Relaxed surfaces of Mg4VO5 (I4/m)

Miller indices refer to the conventional cell with roughly a = 6.8 Å, c = 4.3 Å. A slab's termination, or an adsorbate's site, needn't be the most stable one. Unless it was free, the lattice is the bulk crystal's, which may come from another functional.

A (001) slab with H added as an adsorbate (1 H, 32 Mg, 40 O and 8 V atoms, net moment 1 μB), relaxed in r2SCAN+U with the first 20 atoms held:
81
Lattice="9.4645 0 0 0 9.4645 0 0 0 20.916" pbc="T T F"
O 9.461 -0.001 5.998
O 6.664 0.96 6.041
O 3.768 1.934 6.039
O 0.957 2.796 6.04
O 7.526 3.771 6.039
O 4.729 4.731 5.998
V 9.46 4.732 6.022
O 1.932 5.692 6.04
O 8.5 6.667 6.039
O 5.688 7.528 6.04
O 2.794 8.504 6.039
V 4.727 9.463 6.022
Mg 1.89 0.94 6.081
Mg 8.52 1.894 6.082
Mg 5.668 2.836 6.08
Mg 2.832 3.792 6.08
Mg 6.624 5.671 6.081
Mg 3.789 6.626 6.08
Mg 0.936 7.569 6.081
Mg 7.565 8.524 6.081
Mg 6.627 0.943 8.148
Mg 3.786 1.898 8.149
Mg 0.939 2.833 8.148
Mg 7.561 3.788 8.149
O 9.461 4.733 8.117
Mg 1.89 5.673 8.147
Mg 5.675 7.567 8.147
Mg 2.829 8.523 8.147
O 4.728 9.46 8.118
O 1.926 0.949 8.167
O 8.507 1.926 8.163
O 5.68 2.806 8.164
O 2.801 3.782 8.166
V 4.729 4.731 8.157
O 6.653 5.686 8.167
Mg 8.517 6.63 8.15
O 3.775 6.66 8.16
O 0.953 7.535 8.168
O 7.531 8.509 8.168
V 9.461 9.463 8.155
O 6.658 0.951 10.25
O 3.779 1.928 10.248
O 0.946 2.805 10.246
O 7.532 3.776 10.246
Mg 3.784 6.627 10.223
O 0.002 0 10.297
Mg 1.895 0.95 10.264
Mg 8.517 1.897 10.27
Mg 5.673 2.831 10.266
Mg 2.831 3.79 10.278
V 9.458 4.73 10.259
O 4.718 4.753 10.319
O 1.936 5.69 10.271
Mg 6.625 5.674 10.279
O 8.507 6.66 10.25
O 5.666 7.529 10.276
Mg 0.941 7.562 10.279
O 2.81 8.494 10.272
Mg 7.568 8.523 10.269
V 4.73 9.462 10.267
Mg 6.629 0.947 12.346
Mg 3.787 1.895 12.347
Mg 0.935 2.822 12.344
Mg 7.575 3.789 12.346
Mg 8.521 6.624 12.349
V 9.458 0 12.402
O 1.924 0.978 12.359
O 8.499 1.929 12.373
O 5.694 2.792 12.367
O 2.797 3.763 12.356
V 4.765 4.66 12.448
O 9.444 4.714 12.406
Mg 1.807 5.619 12.383
O 6.667 5.686 12.356
O 0.959 7.521 12.363
Mg 5.75 7.607 12.382
O 7.546 8.513 12.368
Mg 2.789 8.602 12.368
O 4.727 9.462 12.406
O 3.756 6.696 12.461
H 3.812 6.561 13.465

A (001) slab with H added as an adsorbate (1 H, 32 Mg, 40 O and 8 V atoms, net moment 1 μB), relaxed in r2SCAN+U with the first 20 atoms held:
81
Lattice="9.4645 0 0 0 9.4645 0 0 0 20.916" pbc="T T F"
O 9.461 -0.001 5.998
O 6.664 0.96 6.041
O 3.768 1.934 6.039
O 0.957 2.796 6.04
O 7.526 3.771 6.039
O 4.729 4.731 5.998
V 9.46 4.732 6.022
O 1.932 5.692 6.04
O 8.5 6.667 6.039
O 5.688 7.528 6.04
O 2.794 8.504 6.039
V 4.727 9.463 6.022
Mg 1.89 0.94 6.081
Mg 8.52 1.894 6.082
Mg 5.668 2.836 6.08
Mg 2.832 3.792 6.08
Mg 6.624 5.671 6.081
Mg 3.789 6.626 6.08
Mg 0.936 7.569 6.081
Mg 7.565 8.524 6.081
O 4.728 -0.001 8.122
Mg 6.626 0.944 8.148
Mg 0.94 2.834 8.148
O 9.461 4.732 8.119
Mg 1.895 5.675 8.15
Mg 8.517 6.629 8.148
Mg 5.673 7.565 8.15
Mg 2.831 8.52 8.148
V 9.46 9.463 8.147
O 1.924 0.952 8.162
Mg 3.783 1.897 8.15
O 8.507 1.928 8.163
O 5.68 2.804 8.168
O 2.801 3.778 8.167
Mg 7.562 3.787 8.151
V 4.728 4.732 8.158
O 6.656 5.684 8.168
O 3.777 6.659 8.168
O 0.949 7.536 8.162
O 7.532 8.511 8.162
V 4.728 -0.001 10.267
O 9.46 0.001 10.283
Mg 1.875 0.932 10.263
O 6.65 0.954 10.253
O 3.771 1.921 10.262
Mg 8.526 1.882 10.264
O 0.95 2.807 10.25
Mg 5.675 2.831 10.274
Mg 2.828 3.784 10.272
O 7.536 3.775 10.26
O 4.729 4.732 10.305
V 9.46 4.732 10.263
O 1.922 5.685 10.257
Mg 6.631 5.679 10.274
Mg 3.782 6.632 10.273
O 8.506 6.656 10.251
O 5.685 7.542 10.261
Mg 0.932 7.58 10.264
O 2.806 8.511 10.252
Mg 7.58 8.531 10.262
Mg 3.788 1.891 12.34
Mg 0.935 2.841 12.343
Mg 7.567 3.792 12.341
Mg 1.887 5.672 12.338
O 0.931 7.568 12.341
Mg 5.673 7.57 12.34
O 7.591 8.537 12.345
O 1.864 0.923 12.355
Mg 6.63 0.942 12.352
O 8.53 1.884 12.355
O 5.701 2.797 12.38
O 2.792 3.754 12.378
V 4.728 4.734 12.402
O 9.459 4.729 12.419
O 6.664 5.708 12.38
Mg 8.526 6.633 12.358
O 3.757 6.664 12.38
Mg 2.822 8.514 12.354
O 4.729 9.463 12.418
V 9.461 0.015 12.556
H 9.447 9.395 14.261

A (001) slab with H added as an adsorbate (1 H, 32 Mg, 40 O and 8 V atoms, net moment 1 μB), relaxed in r2SCAN+U with the first 20 atoms held:
81
Lattice="9.4645 0 0 0 9.4645 0 0 0 20.916" pbc="T T F"
O 9.461 -0.001 5.998
O 6.664 0.96 6.041
O 3.768 1.934 6.039
O 0.957 2.796 6.04
O 7.526 3.771 6.039
O 4.729 4.731 5.998
V 9.46 4.732 6.022
O 1.932 5.692 6.04
O 8.5 6.667 6.039
O 5.688 7.528 6.04
O 2.794 8.504 6.039
V 4.727 9.463 6.022
Mg 1.89 0.94 6.081
Mg 8.52 1.894 6.082
Mg 5.668 2.836 6.08
Mg 2.832 3.792 6.08
Mg 6.624 5.671 6.081
Mg 3.789 6.626 6.08
Mg 0.936 7.569 6.081
Mg 7.565 8.524 6.081
Mg 6.626 0.944 8.149
Mg 3.786 1.899 8.149
Mg 0.939 2.834 8.15
Mg 7.561 3.789 8.149
O 9.462 4.735 8.118
Mg 1.89 5.672 8.145
Mg 5.675 7.567 8.145
Mg 2.83 8.522 8.146
O 4.727 9.46 8.121
O 1.927 0.947 8.169
O 8.508 1.926 8.164
O 5.68 2.803 8.164
O 2.799 3.781 8.167
V 4.729 4.728 8.153
O 6.654 5.688 8.168
Mg 8.516 6.63 8.151
O 3.775 6.66 8.159
O 0.954 7.536 8.17
O 7.531 8.51 8.168
V 9.462 9.463 8.156
O 6.658 0.948 10.248
O 0.943 2.807 10.247
O 7.534 3.779 10.247
Mg 3.793 6.611 10.215
O 0.007 0 10.299
V 4.728 0 10.27
Mg 1.896 0.955 10.266
O 3.774 1.924 10.251
Mg 8.514 1.903 10.27
Mg 5.667 2.841 10.27
Mg 2.839 3.792 10.28
O 4.721 4.739 10.307
V 9.455 4.732 10.259
O 1.936 5.696 10.276
Mg 6.615 5.666 10.28
O 8.508 6.664 10.251
O 5.659 7.53 10.277
Mg 0.942 7.563 10.279
O 2.815 8.487 10.283
Mg 7.569 8.525 10.264
Mg 6.624 0.955 12.34
Mg 0.928 2.828 12.342
Mg 8.516 6.625 12.342
V 9.453 0.006 12.397
O 1.925 0.981 12.37
Mg 3.79 1.918 12.355
O 8.497 1.931 12.372
O 5.693 2.787 12.35
O 2.778 3.777 12.351
Mg 7.556 3.795 12.355
O 9.434 4.722 12.411
Mg 1.801 5.616 12.363
O 6.666 5.707 12.352
O 0.961 7.524 12.379
Mg 5.755 7.602 12.365
O 7.545 8.518 12.369
Mg 2.791 8.61 12.357
O 4.724 9.457 12.42
V 4.75 4.685 12.529
O 3.742 6.709 12.526
H 3.847 6.494 13.508

A (001) slab (32 Mg, 40 O and 8 V atoms), relaxed in r2SCAN+U with the first 20 atoms held:
80
Lattice="9.4645 0 0 0 9.4645 0 0 0 20.916" pbc="T T F"
O 9.461 -0.001 5.998
O 6.664 0.96 6.041
O 3.768 1.934 6.039
O 0.957 2.796 6.04
O 7.526 3.771 6.039
O 4.729 4.731 5.998
V 9.46 4.732 6.022
O 1.932 5.692 6.04
O 8.5 6.667 6.039
O 5.688 7.528 6.04
O 2.794 8.504 6.039
V 4.727 9.463 6.022
Mg 1.89 0.94 6.081
Mg 8.52 1.894 6.082
Mg 5.668 2.836 6.08
Mg 2.832 3.792 6.08
Mg 6.624 5.671 6.081
Mg 3.789 6.626 6.08
Mg 0.936 7.569 6.081
Mg 7.565 8.524 6.081
O 4.728 -0.001 8.119
Mg 6.627 0.943 8.148
Mg 3.785 1.898 8.148
Mg 0.94 2.833 8.148
Mg 7.562 3.788 8.148
O 9.461 4.732 8.119
Mg 1.895 5.675 8.148
Mg 8.517 6.63 8.148
Mg 5.672 7.565 8.148
Mg 2.83 8.52 8.148
V 9.461 -0.001 8.155
O 1.924 0.952 8.166
O 8.508 1.928 8.166
O 5.681 2.803 8.165
O 2.8 3.779 8.166
V 4.728 4.731 8.155
O 6.657 5.684 8.166
O 3.776 6.659 8.166
O 0.949 7.536 8.165
O 7.533 8.511 8.166
V 4.728 -0.001 10.263
O 9.461 0 10.299
Mg 1.895 0.943 10.271
O 6.656 0.952 10.252
O 3.775 1.928 10.252
Mg 8.517 1.898 10.271
O 0.949 2.804 10.253
Mg 5.672 2.833 10.27
Mg 2.83 3.788 10.27
O 7.532 3.779 10.252
O 4.729 4.731 10.299
V 9.46 4.732 10.263
O 1.924 5.685 10.252
Mg 6.627 5.675 10.27
Mg 3.785 6.63 10.27
O 8.508 6.66 10.252
O 5.681 7.536 10.252
Mg 0.94 7.565 10.27
O 2.8 8.511 10.252
Mg 7.562 8.52 10.27
Mg 6.623 0.939 12.338
Mg 3.788 1.895 12.338
Mg 0.936 2.836 12.338
Mg 7.564 3.792 12.338
Mg 1.891 5.671 12.337
Mg 8.52 6.626 12.337
Mg 5.668 7.569 12.337
Mg 2.833 8.524 12.337
O 1.932 0.96 12.378
O 8.5 1.934 12.378
O 5.689 2.796 12.378
O 2.793 3.772 12.379
V 4.727 4.733 12.396
O 9.46 4.732 12.419
O 6.663 5.693 12.379
O 3.768 6.666 12.379
O 0.957 7.529 12.378
O 7.526 8.503 12.379
O 4.728 9.463 12.419
V 9.46 9.463 12.396
